Relaxed point defects in BPO4 (I-4)

Each is one defect in a periodic cell, named by the atoms that it adds and removes. Nearby atoms may have rearranged, and its site needn't be the most stable one. Unless it was free, the lattice is the bulk crystal's, which may come from another functional.

B in place of one O atom (B14O51P13, charge -4, atomic moments summing to 0.7 μB), loosely relaxed in r2SCAN:
78
Lattice="8.7015 4.3508 0 6.5261 -6.5261 -3.3299 -2.1754 -2.1754 -9.9896" pbc="T T T"
B 5.339 -7.808 -12.792
O 8.139 -5.451 -12.445
P 4.62 -6.622 -11.782
P 8.772 -2.199 -11.674
O 5.629 -1.606 -10.883
O 9.96 -1.644 -10.908
O 12.118 -2.793 -10.823
O 5.571 -5.803 -10.74
O 7.718 -2.805 -10.72
O 3.402 -2.73 -10.748
B 11.047 -2.222 -10.101
B 2.255 -2.04 -10.059
B 6.547 -6.472 -9.968
B 6.615 -2.194 -9.98
O 10.367 -3.282 -9.26
O 1.633 -3.19 -9.283
O 2.786 -5.482 -9.185
O 5.98 -3.241 -9.165
O 5.712 0.966 -9.183
O 7.198 -5.47 -9.079
O 7.138 -1.147 -9.111
O 2.921 -1.15 -9.007
P 2.166 -4.311 -8.429
P 6.547 -4.355 -8.274
P 10.855 -4.377 -8.32
P 2.238 -0.021 -8.254
P 6.45 -0.017 -8.323
O 9.714 -0.519 -7.575
O 5.356 -4.959 -7.524
O 9.716 -4.913 -7.481
O 11.973 -3.767 -7.482
O 3.274 -3.718 -7.544
O 7.561 0.605 -7.471
O 7.606 -3.758 -7.366
O 5.411 -0.678 -7.391
O 1.134 -0.587 -7.378
O 3.34 0.629 -7.4
B 4.298 -4.345 -6.713
B 8.671 0.055 -6.708
B 4.357 -0.053 -6.595
B 8.687 -4.421 -6.501
O 4.935 -3.319 -5.9
O 13.562 -3.225 -5.895
O 8.13 -1.017 -5.857
O 12.328 -1.04 -5.937
O 9.272 1.097 -5.886
O 9.324 -3.238 -5.833
O 3.711 -1.103 -5.824
O -0.589 -1.003 -5.808
O 8.134 -5.368 -5.686
O 4.961 0.971 -5.742
P 4.297 -2.252 -4.984
P 8.662 -2.161 -4.992
P 12.897 -2.154 -5.04
P 8.731 2.221 -4.984
O 3.173 -2.935 -4.255
O 11.722 -2.809 -4.3
O 7.504 -2.76 -4.23
O 5.418 -1.641 -4.155
O 7.579 1.609 -4.168
O 1.14 -1.588 -4.141
O 13.858 -1.566 -4.06
O 9.708 -1.574 -4.04
B 6.481 -2.211 -3.304
B 10.816 -2.217 -3.326
B 6.527 2.199 -3.343
B 2.287 -2.094 -3.225
O 2.965 -1.211 -2.566
O 7.158 -1.063 -2.621
O 11.477 -1.196 -2.528
O 10.292 1.054 -2.5
O 5.998 1.155 -2.484
O 5.993 -3.14 -2.382
P 6.619 0.01 -1.688
O 0.54 -0.776 -1.197
P 1.9 0.279 -0.963
O 3.611 0.889 -0.841
B 8.567 4.233 -0.135

B in place of one P atom (B14O52P12, charge -2), loosely relaxed in r2SCAN:
78
Lattice="8.7015 4.3508 0 6.5261 -6.5261 -3.3299 -2.1754 -2.1754 -9.9896" pbc="T T T"
B 4.381 -8.554 -13.228
O 4.95 -7.582 -12.482
O 8.108 -5.4 -12.492
B 4.352 -6.525 -11.654
P 8.732 -2.161 -11.643
O 5.411 -5.928 -10.829
O 3.243 -2.774 -10.792
O 7.604 -2.755 -10.79
O 11.995 -2.774 -10.83
O 5.485 -1.575 -10.818
O 9.853 -1.563 -10.827
B 6.381 -6.498 -10.082
B 11.022 -2.205 -10.085
B 2.182 -2.171 -9.991
B 6.537 -2.158 -9.987
O 2.802 -5.455 -9.166
O 7.09 -5.481 -9.188
O 1.576 -3.221 -9.169
O 5.93 -3.203 -9.161
O 10.321 -3.217 -9.187
O 2.774 -1.115 -9.168
O 7.119 -1.093 -9.169
O 5.917 1.153 -9.155
P 2.179 -4.36 -8.34
P 6.515 -4.36 -8.349
P 10.892 -4.34 -8.349
P 2.143 -0.011 -8.309
P 6.511 0.038 -8.328
O 5.389 -4.934 -7.489
O 9.76 -4.94 -7.505
O 7.643 -3.761 -7.498
O 12.01 -3.773 -7.473
O 3.275 -3.739 -7.461
O 1.025 -0.615 -7.492
O 5.396 -0.601 -7.488
O 9.745 -0.594 -7.492
O 3.276 0.578 -7.459
O 7.639 0.6 -7.464
B 4.334 -4.353 -6.66
B 8.707 -4.345 -6.681
B 4.346 -0.013 -6.655
B 8.697 -0.001 -6.66
O 8.119 -5.395 -5.853
O 9.306 -3.283 -5.871
O 12.44 -1.078 -5.862
O 4.935 -3.317 -5.825
O -0.629 -1.069 -5.835
O 3.766 -1.071 -5.826
O 8.103 -1.057 -5.837
O 4.955 1.036 -5.837
O 9.3 1.047 -5.831
P 4.364 -2.19 -4.964
P 8.687 -2.19 -4.987
P 13.063 -2.172 -4.982
P 8.69 2.186 -5.006
O 5.459 -5.899 -4.157
O 7.591 -2.807 -4.158
O 11.928 -2.776 -4.15
O 1.115 -1.574 -4.151
O 9.825 -1.586 -4.159
O 3.211 -2.776 -4.147
O 5.483 -1.61 -4.127
O 7.595 1.562 -4.13
B 2.164 -2.172 -3.323
B 10.875 -2.176 -3.325
B 6.533 2.156 -3.319
B 6.498 -2.319 -3.233
O 5.928 -3.29 -2.487
O 7.142 -1.152 -2.493
O 2.758 -1.116 -2.504
O 11.466 -1.118 -2.514
O 5.937 1.098 -2.505
O 10.271 1.123 -2.504
O 7.123 3.215 -2.494
P 2.165 0.013 -1.65
P 6.545 -0.036 -1.668
O 1.046 -0.559 -0.807
O 3.32 0.604 -0.84

B in place of one P atom (B14O52P12, charge -1, atomic moments summing to 0.8 μB), loosely relaxed in r2SCAN:
78
Lattice="8.7015 4.3508 0 6.5261 -6.5261 -3.3299 -2.1754 -2.1754 -9.9896" pbc="T T T"
B 4.375 -8.58 -13.262
O 4.939 -7.588 -12.493
O 8.092 -5.389 -12.496
B 4.35 -6.527 -11.751
P 8.748 -2.172 -11.646
O 9.909 -1.586 -10.854
O 3.249 -2.766 -10.778
O 7.634 -2.751 -10.772
O 5.5 -1.575 -10.837
O 5.309 -5.991 -10.744
O 12.091 -2.714 -10.747
B 6.412 -6.546 -10.02
B 2.179 -2.164 -9.989
B 10.991 -2.154 -10.022
B 6.544 -2.148 -9.991
O 7.067 -5.47 -9.216
O 1.568 -3.217 -9.17
O 5.93 -3.198 -9.175
O 10.342 -3.222 -9.206
O 7.119 -1.081 -9.175
O 5.916 1.165 -9.159
O 2.795 -5.445 -9.145
O 2.755 -1.112 -9.149
P 6.507 -4.347 -8.351
P 10.898 -4.351 -8.347
P 2.163 -4.338 -8.32
P 2.126 0.002 -8.313
P 6.502 0.04 -8.331
O 5.378 -4.935 -7.507
O 9.757 -4.935 -7.515
O 7.643 -3.766 -7.51
O 12.019 -3.777 -7.484
O 3.268 -3.733 -7.453
O 0.966 -0.592 -7.523
O 5.372 -0.595 -7.511
O 9.729 -0.592 -7.495
O 7.621 0.605 -7.456
O 3.239 0.577 -7.435
B 4.332 -4.357 -6.659
B 8.706 -4.344 -6.684
B 4.334 -0.019 -6.657
B 8.681 -0.001 -6.658
O 8.12 -5.395 -5.859
O 9.304 -3.279 -5.878
O 12.44 -1.086 -5.87
O 4.953 1.034 -5.851
O 4.94 -3.325 -5.827
O -0.62 -1.075 -5.805
O 3.767 -1.078 -5.825
O 8.093 -1.055 -5.833
O 9.3 1.045 -5.837
P 4.371 -2.195 -4.969
P 8.693 -2.185 -4.994
P 13.06 -2.18 -4.992
P 8.705 2.163 -4.982
O 5.461 -5.906 -4.167
O 7.601 -2.802 -4.15
O 11.927 -2.783 -4.153
O 9.831 -1.578 -4.168
O 3.229 -2.78 -4.136
O 1.129 -1.586 -4.143
O 5.494 -1.609 -4.137
O 7.598 1.549 -4.125
B 6.51 -2.294 -3.262
B 2.185 -2.174 -3.315
B 10.877 -2.175 -3.338
B 6.534 2.148 -3.318
O 5.937 -3.285 -2.498
O 7.137 -1.163 -2.484
O 2.771 -1.115 -2.498
O 11.481 -1.128 -2.516
O 5.932 1.089 -2.513
O 10.296 1.125 -2.485
O 7.124 3.206 -2.495
P 2.172 0.018 -1.656
P 6.544 -0.034 -1.666
O 1.052 -0.558 -0.81
O 3.319 0.612 -0.837

P in place of one O atom (B13O51P14, charge +1), loosely relaxed in r2SCAN:
78
Lattice="8.7015 4.3508 0 6.5261 -6.5261 -3.3299 -2.1754 -2.1754 -9.9896" pbc="T T T"
O 8.103 -5.363 -12.517
P 8.709 -2.17 -11.672
P 4.4 -6.39 -11.488
O 7.552 -2.771 -10.872
O 3.115 -2.719 -10.865
O 11.969 -2.749 -10.753
O 5.414 -1.58 -10.768
O 9.822 -1.577 -10.804
O 5.478 -5.709 -10.624
B 2.096 -2.191 -9.975
B 6.508 -2.214 -10.02
B 10.846 -2.177 -9.96
B 6.563 -6.412 -9.883
O 5.936 -3.254 -9.18
O 10.247 -3.249 -9.193
O 7.137 -1.184 -9.176
O 2.671 -1.111 -9.186
O 5.938 1.04 -9.234
O 2.754 -5.494 -9.129
O 1.557 -3.26 -9.149
O 7.22 -5.446 -9.045
P -1.014 -1.575 -8.861
P 2.171 -4.364 -8.29
P 10.864 -4.353 -8.335
P 6.55 -4.311 -8.269
P 6.502 -0.095 -8.337
P 2.168 0.05 -8.332
O 5.414 -4.936 -7.465
O 9.745 -4.929 -7.476
O 3.298 -3.738 -7.481
O 11.99 -3.733 -7.516
O 5.372 -0.644 -7.494
O 3.324 0.608 -7.518
O 7.601 0.554 -7.485
O 7.647 -3.668 -7.425
O 9.747 -0.61 -7.446
O 1.044 -0.477 -7.444
B 4.364 -4.322 -6.661
B 8.703 -4.32 -6.651
B 4.337 -0.004 -6.659
B 8.696 -0.014 -6.636
O 8.08 -5.419 -5.89
O 4.987 -3.262 -5.877
O 9.264 1.087 -5.881
O 9.307 -3.31 -5.787
O 8.09 -1.051 -5.817
O -0.588 -0.991 -5.817
O 3.74 -1.042 -5.834
O 12.455 -0.997 -5.818
O 4.942 1.047 -5.848
P 4.364 -2.172 -5.012
P 8.712 -2.163 -4.972
P 13.042 -2.152 -5.023
P 8.698 2.2 -5.001
O 5.501 -5.951 -4.171
O 3.239 -2.824 -4.209
O 11.935 -2.757 -4.166
O 1.147 -1.586 -4.177
O 9.839 -1.534 -4.158
O 7.571 1.599 -4.169
O 7.598 -2.755 -4.104
O 5.466 -1.581 -4.139
B 2.214 -2.207 -3.392
B 6.514 2.206 -3.357
B 6.529 -2.142 -3.313
B 10.892 -2.139 -3.348
O 2.867 -1.114 -2.622
O 7.109 3.27 -2.557
O 5.965 -3.212 -2.469
O 7.091 -1.081 -2.491
O 11.506 -1.109 -2.519
O 10.315 1.137 -2.531
O 5.913 1.174 -2.514
P 2.121 -0.08 -1.801
P 6.471 0.041 -1.662
O 0.927 -0.825 -1.171
O 3.067 0.524 -0.725
B 8.719 4.152 -0.23

P in place of one O atom (B13O51P14, charge +3), loosely relaxed in r2SCAN:
78
Lattice="8.7015 4.3508 0 6.5261 -6.5261 -3.3299 -2.1754 -2.1754 -9.9896" pbc="T T T"
O 8.143 -5.308 -12.602
P 8.735 -2.145 -11.686
P 4.452 -6.434 -11.349
O 7.335 -6.819 -10.982
O 5.525 -1.58 -10.866
O 9.884 -1.565 -10.862
O 3.287 -2.763 -10.792
O 7.641 -2.771 -10.819
O 11.993 -2.816 -10.709
O 5.333 -5.555 -10.402
B 2.212 -2.2 -10.031
B 6.569 -2.178 -10.036
B 10.843 -2.185 -9.965
B 6.496 -6.146 -9.863
O 2.768 -5.499 -9.154
O 1.584 -3.245 -9.238
O 5.982 -3.196 -9.17
O 10.211 -3.228 -9.187
O 7.122 -1.094 -9.19
O 5.925 1.135 -9.208
O 2.707 -1.118 -9.121
O 7.213 -5.436 -8.96
P 2.15 -4.365 -8.355
P 2.204 0.118 -8.439
P 10.807 -4.357 -8.347
P 6.45 -0.055 -8.328
P 6.536 -4.228 -8.21
P -0.374 -1.567 -7.923
O 5.269 -0.595 -7.561
O 9.667 -0.616 -7.592
O 9.681 -4.961 -7.514
O 5.377 -4.886 -7.483
O 11.932 -3.771 -7.496
O 3.228 -3.734 -7.479
O 7.637 -3.638 -7.361
O 3.162 0.601 -7.396
O 7.515 0.571 -7.406
B 4.304 -4.305 -6.676
B 8.671 -0.101 -6.698
B 8.718 -4.314 -6.635
B 4.294 -0.006 -6.619
O -0.525 -1.181 -6.171
O 8.084 -1.118 -5.888
O 12.432 -1.041 -5.879
O 9.317 0.974 -5.907
O 4.909 1.067 -5.877
O 8.084 -5.368 -5.804
O 4.918 -3.287 -5.846
O 9.395 -3.316 -5.828
O 3.764 -1.037 -5.765
P 13.023 -2.202 -5.125
P 4.352 -2.194 -4.953
P 8.759 -2.185 -5.023
P 8.721 2.053 -5.035
O 5.563 -6.05 -4.317
O 7.503 1.575 -4.312
O 3.191 -2.786 -4.151
O 7.669 -2.8 -4.158
O 11.964 -2.758 -4.195
O 1.064 -1.586 -4.223
O 9.874 -1.489 -4.244
O 5.484 -1.696 -4.061
B 10.924 -2.064 -3.432
B 6.461 2.135 -3.4
B 2.165 -2.179 -3.346
B 6.615 -2.25 -3.329
O 2.735 -1.088 -2.562
O 11.518 -1.051 -2.591
O 5.958 1.049 -2.583
O 7.101 3.188 -2.614
O 6.146 -3.439 -2.527
O 7.165 -1.207 -2.474
O 10.256 1.17 -2.493
P 2.228 0.045 -1.702
P 6.571 -0.033 -1.698
O 3.355 0.62 -0.861
O 1.178 -0.545 -0.69
B 8.573 3.961 -0.336

P in place of one O atom (B13O51P14, charge +5), loosely relaxed in r2SCAN:
78
Lattice="8.7015 4.3508 0 6.5261 -6.5261 -3.3299 -2.1754 -2.1754 -9.9896" pbc="T T T"
O 8.107 -5.366 -12.493
P 8.662 -2.197 -11.742
P 4.178 -6.071 -11.328
O 5.589 -5.851 -10.964
O 7.526 -2.839 -10.948
O 3.164 -2.646 -10.915
O 5.461 -1.549 -10.901
O 9.756 -1.595 -10.842
O 11.994 -2.683 -10.643
B 2.312 -1.746 -10.318
B 6.494 -2.254 -10.132
B 6.646 -6.384 -9.948
B 10.659 -2.155 -9.915
O 5.873 -3.23 -9.259
O 7.116 -1.204 -9.287
O 5.92 -7.362 -9.164
O 2.568 -5.365 -9.173
O 7.2 -5.346 -9.209
O 10.172 -3.233 -9.166
O 2.783 -1.063 -9.225
O 5.965 1.069 -9.175
O 1.199 -3.234 -8.616
P 6.453 -0.183 -8.424
P 6.521 -4.265 -8.341
P 10.822 -4.349 -8.325
P 2.243 0.092 -8.341
P 2.132 -4.441 -8.074
P -0.017 -2.509 -7.875
O 7.739 0.348 -7.596
O 5.405 -4.914 -7.525
O 9.708 -4.941 -7.472
O 7.622 -3.656 -7.485
O 11.957 -3.692 -7.537
O 5.43 -0.645 -7.453
O 3.377 0.632 -7.521
O 3.28 -3.728 -7.437
O 1.137 -0.561 -7.438
O 9.848 -0.822 -7.142
B 8.65 -4.317 -6.685
B 4.413 -4.316 -6.644
B 8.671 -0.309 -6.577
B 4.349 0.014 -6.622
O 9.13 1.337 -6.241
O 8.018 -5.402 -5.872
O 4.991 -3.26 -5.856
O 3.726 -1.036 -5.857
O 9.251 -3.315 -5.807
O 12.484 -1.005 -5.833
O 4.941 1.072 -5.837
O 8.008 -1.052 -5.665
P 12.999 -2.198 -5.072
P 4.352 -2.152 -5.021
P 8.659 2.359 -5.013
P 8.667 -2.258 -4.897
O 7.563 1.633 -4.296
O 3.255 -2.772 -4.159
O 11.896 -2.793 -4.213
O 14.213 -1.713 -4.206
O 1.168 -1.584 -4.246
O 5.472 -1.524 -4.183
O 7.523 -2.854 -4.087
O 9.785 -1.583 -4.126
B 2.205 -2.197 -3.359
B 6.5 -2.108 -3.398
B 10.884 -2.146 -3.365
B 6.478 2.214 -3.43
O 11.515 -1.102 -2.59
O 5.922 1.125 -2.65
O 10.257 1.136 -2.564
O 7.105 3.226 -2.59
O 5.8 -3.173 -2.493
O 2.754 -1.109 -2.51
O 7.116 -1.146 -2.524
P 6.542 0.046 -1.785
P 2.167 0.042 -1.74
O 3.24 0.691 -0.823
O 1.158 -0.541 -0.687
B 8.562 3.951 -0.302

P in place of one O atom (B13O51P14, charge +7), loosely relaxed in r2SCAN:
78
Lattice="8.7015 4.3508 0 6.5261 -6.5261 -3.3299 -2.1754 -2.1754 -9.9896" pbc="T T T"
O 7.958 -5.457 -12.603
P 8.606 -2.201 -11.704
P 4.005 -6.066 -11.29
O 3.22 -2.736 -10.993
O 5.459 -1.547 -10.875
O 7.516 -2.786 -10.813
O 11.884 -2.821 -10.759
O 9.743 -1.622 -10.837
O 5.29 -5.662 -10.64
B 2.388 -1.805 -10.453
B 6.499 -2.14 -10.047
B 10.622 -2.245 -9.946
B 6.116 -6.121 -9.581
O 2.675 -5.441 -9.258
O 2.878 -1.1 -9.35
O 7.137 -0.949 -9.291
O 7.095 -5.288 -9.179
O 10.139 -3.232 -9.107
O 5.929 -3.035 -9.063
O 5.97 1.353 -9.087
O 5.832 -7.332 -9.043
O 1.386 -3.28 -8.658
P 2.179 0.005 -8.569
P 6.419 0.052 -8.445
P 10.817 -4.386 -8.336
P 6.577 -4.133 -8.237
P 2.273 -4.536 -8.136
O 0.551 -1.063 -8.066
P 0.495 -2.512 -7.654
O 12.021 -3.786 -7.615
O 7.909 0.631 -7.558
O 3.361 -3.79 -7.456
O 5.39 -0.508 -7.535
O 9.757 -5.008 -7.447
O 5.496 -4.867 -7.444
O 7.75 -3.621 -7.446
O 3.014 0.416 -7.42
O 9.896 -0.889 -7.266
B 8.641 -0.56 -6.865
B 8.732 -4.367 -6.655
B 4.452 -4.352 -6.579
B 4.253 -0.043 -6.623
O 0.8 -2.705 -6.148
O 4.812 1.079 -5.966
O 8.048 -5.422 -5.88
O 7.993 -1.177 -5.9
O 3.757 -1.123 -5.868
O 12.453 -1.079 -5.9
O 9.355 -3.38 -5.775
O 4.977 -3.33 -5.737
P 12.979 -2.244 -5.1
P 8.68 -2.298 -4.971
P 4.357 -2.184 -4.95
P 0.04 -1.902 -4.899
O 5.498 -6.029 -4.301
O 7.677 1.582 -4.312
O 7.521 -2.861 -4.176
O 11.871 -2.779 -4.197
O 9.742 -1.535 -4.197
O 3.23 -2.743 -4.091
O 5.483 -1.521 -4.147
O 1.174 -1.424 -4.073
B 6.515 2.138 -3.46
B 6.548 -2.116 -3.427
B 10.825 -2.103 -3.427
B 2.209 -2.174 -3.256
O 5.985 1.032 -2.714
O 5.84 -3.243 -2.561
O 7.08 3.158 -2.586
O 7.219 -1.206 -2.537
O 11.398 -1.158 -2.534
O 10.216 1.126 -2.536
O 2.767 -1.165 -2.358
P 6.623 -0.011 -1.819
P 2.19 0.056 -1.703
O 3.327 0.708 -0.88
O 1.193 -0.376 -0.572
B 8.58 4.129 -0.289

P in place of one O atom (B13O51P14, charge -1), loosely relaxed in r2SCAN:
78
Lattice="8.7015 4.3508 0 6.5261 -6.5261 -3.3299 -2.1754 -2.1754 -9.9896" pbc="T T T"
P 5.618 -7.723 -12.483
O 8.1 -5.369 -12.477
P 8.729 -2.183 -11.663
P 4.459 -6.433 -11.552
O 7.606 -2.798 -10.824
O 11.953 -2.717 -10.785
O 5.53 -1.558 -10.801
O 9.827 -1.554 -10.813
O 3.312 -2.762 -10.744
O 5.455 -5.709 -10.551
B 2.164 -2.205 -10.02
B 6.57 -2.194 -9.986
B 10.905 -2.157 -10.003
B 6.516 -6.415 -9.87
O 5.936 0.981 -9.307
O 1.572 -3.257 -9.199
O 5.951 -3.227 -9.155
O 10.275 -3.224 -9.196
O 2.661 -1.116 -9.169
O 2.771 -5.475 -9.128
O 7.187 -1.189 -9.137
O 7.198 -5.446 -9.007
P 10.866 -4.345 -8.352
P 6.526 -0.047 -8.359
P 2.162 -4.349 -8.314
P 6.536 -4.307 -8.252
P 2.146 0.026 -8.299
O 5.384 -4.923 -7.463
O 9.737 -4.915 -7.502
O 11.981 -3.759 -7.491
O 3.271 -3.731 -7.46
O 5.399 -0.632 -7.504
O 9.736 -0.594 -7.476
O 3.341 0.602 -7.532
O 7.603 0.553 -7.469
O 7.629 -3.679 -7.386
O 1.1 -0.474 -7.326
B 4.358 -0.006 -6.688
B 8.672 -0.007 -6.662
B 4.337 -4.331 -6.646
B 8.701 -4.345 -6.634
O 8.119 -5.462 -5.907
O 4.975 -3.275 -5.862
O 3.752 -1.048 -5.852
O 4.944 1.048 -5.852
O 9.252 1.072 -5.868
O 9.299 -3.328 -5.768
O 8.106 -1.067 -5.829
O -0.617 -0.993 -5.768
O 12.444 -1.028 -5.818
P 4.351 -2.174 -5.008
P 8.687 -2.18 -4.958
P 13.054 -2.171 -5.001
P 8.667 2.184 -5.002
O 3.206 -2.847 -4.25
O 5.504 -5.971 -4.181
O 11.923 -2.776 -4.164
O 1.114 -1.618 -4.167
O 7.552 1.564 -4.156
O 7.542 -2.735 -4.133
O 5.433 -1.574 -4.121
O 9.82 -1.566 -4.132
B 2.186 -2.236 -3.403
B 6.506 -2.151 -3.272
B 10.886 -2.17 -3.327
B 6.508 2.18 -3.335
O 2.848 -1.181 -2.668
O 7.105 3.248 -2.552
O 11.515 -1.128 -2.514
O 7.149 -1.041 -2.542
O 10.297 1.083 -2.548
O 5.925 1.158 -2.461
O 5.93 -3.092 -2.361
P 2.192 -0.106 -1.795
P 6.561 0.034 -1.641
O 1.024 -0.817 -1.098
O 3.362 0.459 -0.987
B 8.784 4.228 -0.124

P in place of one O atom (B13O51P14, charge -3), loosely relaxed in r2SCAN:
78
Lattice="8.7015 4.3508 0 6.5261 -6.5261 -3.3299 -2.1754 -2.1754 -9.9896" pbc="T T T"
P 5.699 -7.872 -12.794
O 8.088 -5.383 -12.444
P 4.482 -6.579 -11.666
P 8.761 -2.195 -11.646
O 5.702 -1.574 -10.868
O 9.888 -1.564 -10.844
O 5.508 -5.813 -10.681
O 3.546 -2.767 -10.664
O 7.718 -2.823 -10.711
O 11.987 -2.736 -10.724
B 2.308 -2.089 -10.159
B 10.946 -2.148 -9.987
B 6.524 -6.459 -9.931
B 6.643 -2.19 -9.947
O 1.663 -3.177 -9.312
O 10.277 -3.194 -9.158
O 5.804 0.962 -9.245
O 2.779 -5.44 -9.12
O 5.981 -3.214 -9.134
O 7.189 -1.16 -9.071
O 2.797 -1.08 -9.134
O 7.147 -5.462 -9.032
P 2.161 -4.255 -8.389
P 10.838 -4.349 -8.334
P 2.178 0.012 -8.291
P 6.473 -0.021 -8.325
P 6.522 -4.331 -8.236
O 9.698 -0.474 -7.572
O 5.328 -4.9 -7.466
O 9.714 -4.949 -7.521
O 11.952 -3.79 -7.465
O 3.247 -3.661 -7.477
O 3.325 0.635 -7.473
O 5.378 -0.656 -7.443
O 7.534 0.605 -7.417
O 7.607 -3.749 -7.347
O 1.141 -0.53 -7.323
B 8.658 0.039 -6.688
B 8.691 -4.456 -6.56
B 4.278 -4.29 -6.65
B 4.342 0.002 -6.65
O 13.541 -3.194 -5.924
O 8.138 -1.074 -5.886
O 8.151 -5.502 -5.843
O 4.914 -3.256 -5.833
O 9.318 -3.326 -5.792
O -0.6 -1.018 -5.794
O 3.727 -1.021 -5.793
O 12.337 -0.98 -5.845
O 4.947 1.066 -5.847
O 9.26 1.069 -5.842
P 8.677 -2.198 -4.998
P 12.942 -2.132 -5.018
P 8.698 2.201 -4.977
P 4.318 -2.154 -4.948
O 3.196 -2.799 -4.157
O 7.504 -2.754 -4.215
O 11.795 -2.784 -4.233
O 7.563 1.598 -4.15
O 1.118 -1.599 -4.131
O 5.436 -1.562 -4.101
O 9.746 -1.569 -4.094
O 13.995 -1.581 -4.099
B 2.171 -2.158 -3.252
B 6.52 -2.183 -3.284
B 10.83 -2.186 -3.323
B 6.514 2.196 -3.323
O 7.223 -1.074 -2.587
O 2.794 -1.202 -2.477
O 11.496 -1.154 -2.518
O 10.272 1.037 -2.516
O 5.967 -3.132 -2.39
O 6.047 1.144 -2.44
P 6.699 0.014 -1.655
P 2.149 -0.095 -1.437
O 0.569 -0.929 -1.337
O 3.768 0.618 -1.199
B 8.669 4.112 -0.281

P in place of one O atom (B13O51P14, charge +2, atomic moments summing to 0.5 μB), loosely relaxed in r2SCAN:
78
Lattice="8.7015 4.3508 0 6.5261 -6.5261 -3.3299 -2.1754 -2.1754 -9.9896" pbc="T T T"
O 8.085 -5.359 -12.585
P 8.721 -2.171 -11.66
P 4.408 -6.342 -11.373
O 7.22 -6.968 -10.998
O 3.288 -2.781 -10.776
O 7.6 -2.776 -10.817
O 11.955 -2.774 -10.762
O 5.501 -1.556 -10.826
O 9.843 -1.568 -10.82
O 5.293 -5.592 -10.349
B 2.186 -2.237 -10.032
B 6.55 -2.178 -10.01
B 10.839 -2.187 -9.961
B 6.359 -6.311 -9.701
O 5.977 1.119 -9.263
O 1.562 -3.263 -9.218
O 10.225 -3.25 -9.192
O 5.965 -3.197 -9.152
O 7.131 -1.117 -9.172
O 2.74 -5.511 -9.118
O 2.655 -1.136 -9.14
O 7.215 -5.436 -9.022
P -0.532 -1.233 -8.645
P 10.832 -4.372 -8.354
P 2.099 0.051 -8.402
P 2.146 -4.363 -8.318
P 6.476 -0.046 -8.33
P 6.557 -4.261 -8.243
O 5.242 -0.559 -7.616
O 5.405 -4.915 -7.487
O 9.721 -4.945 -7.483
O 11.981 -3.796 -7.537
O 3.268 -3.731 -7.495
O 9.692 -0.575 -7.496
O 7.653 -3.656 -7.389
O 3.065 0.539 -7.365
O 7.526 0.573 -7.429
B 4.341 -4.314 -6.691
B 4.257 -0.031 -6.65
B 8.656 0.002 -6.655
B 8.721 -4.312 -6.635
O 4.973 -3.299 -5.867
O 12.438 -1.025 -5.871
O 4.875 1.033 -5.894
O 9.251 1.119 -5.92
O 8.106 -5.412 -5.849
O 9.347 -3.296 -5.802
O 3.751 -1.09 -5.817
O 8.09 -1.046 -5.823
O -0.626 -0.977 -5.739
P 13.012 -2.184 -5.1
P 4.368 -2.213 -4.986
P 8.73 -2.153 -4.992
P 8.686 2.174 -4.978
O 5.569 -6.042 -4.302
O 3.233 -2.859 -4.19
O 11.953 -2.748 -4.171
O 1.132 -1.607 -4.162
O 9.863 -1.501 -4.195
O 7.566 1.534 -4.174
O 7.633 -2.772 -4.125
O 5.479 -1.633 -4.118
B 2.202 -2.234 -3.385
B 10.898 -2.1 -3.385
B 6.488 2.128 -3.381
B 6.575 -2.173 -3.319
O 2.846 -1.143 -2.629
O 7.087 3.21 -2.587
O 7.158 -1.109 -2.513
O 11.506 -1.115 -2.518
O 5.909 1.106 -2.516
O 10.293 1.126 -2.512
O 6.028 -3.239 -2.449
P 2.243 -0.04 -1.795
P 6.551 0.008 -1.672
O 1.125 -0.734 -0.939
O 3.338 0.536 -0.911
B 8.591 3.896 -0.424

P in place of one O atom (B13O51P14, charge +4, atomic moments summing to 0.6 μB), loosely relaxed in r2SCAN:
78
Lattice="8.7015 4.3508 0 6.5261 -6.5261 -3.3299 -2.1754 -2.1754 -9.9896" pbc="T T T"
O 8.102 -5.357 -12.48
P 8.684 -2.179 -11.722
P 4.294 -6.427 -11.606
O 5.532 -5.828 -10.901
O 7.545 -2.824 -10.929
O 3.164 -2.644 -10.902
O 5.465 -1.555 -10.905
O 9.776 -1.572 -10.845
O 11.955 -2.695 -10.685
B 2.321 -1.741 -10.314
B 6.499 -2.246 -10.128
B 6.532 -6.354 -9.995
B 10.773 -2.151 -9.982
O 5.875 -3.214 -9.251
O 7.109 -1.181 -9.287
O 5.89 -7.393 -9.171
O 2.603 -5.351 -9.176
O 7.165 -5.37 -9.205
O 10.207 -3.197 -9.169
O 2.784 -1.049 -9.222
O 5.963 1.09 -9.169
O 1.208 -3.225 -8.623
P 6.508 -4.273 -8.352
P 6.456 -0.161 -8.415
P 10.83 -4.322 -8.341
P 2.221 0.091 -8.327
P 2.138 -4.45 -8.09
P 0.01 -2.478 -7.88
O 7.728 0.367 -7.585
O 5.392 -4.903 -7.521
O 9.713 -4.915 -7.485
O 7.613 -3.661 -7.497
O 11.972 -3.703 -7.528
O 5.421 -0.632 -7.459
O 3.353 0.626 -7.498
O 3.262 -3.722 -7.414
O 1.109 -0.57 -7.449
O 9.837 -0.813 -7.156
B 8.654 -4.294 -6.701
B 4.398 -4.314 -6.642
B 8.682 -0.271 -6.564
B 4.345 0.017 -6.611
O 9.14 1.324 -6.23
O 8.031 -5.381 -5.872
O 4.979 -3.271 -5.839
O 9.247 -3.281 -5.83
O 3.738 -1.039 -5.843
O 12.473 -1.022 -5.84
O 4.941 1.076 -5.836
O 8.016 -1.022 -5.651
P 12.993 -2.205 -5.068
P 4.36 -2.155 -4.998
P 8.652 2.359 -5.011
P 8.658 -2.243 -4.895
O 7.578 1.616 -4.275
O 5.503 -6.051 -4.212
O 3.244 -2.766 -4.152
O 11.894 -2.793 -4.198
O 1.16 -1.576 -4.241
O 5.481 -1.544 -4.166
O 7.533 -2.864 -4.093
O 9.787 -1.58 -4.123
B 2.198 -2.192 -3.351
B 10.878 -2.137 -3.351
B 6.48 2.191 -3.419
B 6.477 -2.186 -3.337
O 11.512 -1.092 -2.584
O 5.924 1.102 -2.645
O 10.255 1.145 -2.553
O 7.101 3.208 -2.57
O 5.815 -3.188 -2.491
O 7.122 -1.167 -2.515
O 2.745 -1.095 -2.506
P 6.548 0.015 -1.782
P 2.168 0.061 -1.736
O 3.248 0.703 -0.822
O 1.157 -0.51 -0.682
B 8.564 3.993 -0.28
